Relaxed structures from a DFT study of the gas-phase abstraction Ir(EtCp)(cod) + H → Ir(cyclo[C(CHCH3)CHCHCHCH])(cod) + H2; cod: 1,5-cyclooctadiene

They can include metastable forms and fragments. Learned potentials proposed many of the starting structures.

The reactants' complex (15 C, 22 H and 1 Ir atoms, doublet), relaxed in ωB97X-D3(BJ):
38
pbc="F F F"
Ir -0.158 -0.073 0.737
C 3.104 -0.973 -1.034
H 2.393 -0.216 -1.4
H 3.834 -0.463 -0.385
H 3.656 -1.384 -1.893
C 2.365 -2.078 -0.282
H 1.692 -2.614 -0.971
H 3.086 -2.83 0.085
C 1.549 -1.585 0.883
C 1.839 -0.492 1.741
H 2.699 0.172 1.662
C 0.787 -0.382 2.718
H 0.746 0.351 3.524
C -0.145 -1.446 2.501
H -1.018 -1.679 3.108
C 0.301 -2.15 1.333
H -0.183 -3.018 0.885
C 0.043 1.978 0.354
H 0.827 2.427 0.977
C -1.215 1.726 1.008
H -1.265 1.998 2.069
C -2.551 1.815 0.269
H -3.319 2.213 0.951
H -2.475 2.55 -0.549
C -2.983 0.441 -0.26
H -3.609 -0.056 0.498
H -3.609 0.534 -1.168
C -1.787 -0.462 -0.515
H -2.042 -1.529 -0.53
C -0.644 -0.073 -1.306
H -0.133 -0.888 -1.834
C -0.557 1.287 -2.003
H -0.032 1.172 -2.964
H -1.569 1.639 -2.26
C 0.178 2.309 -1.125
H -0.162 3.342 -1.332
H 1.253 2.284 -1.367
H -0.895 -3.844 -2.122
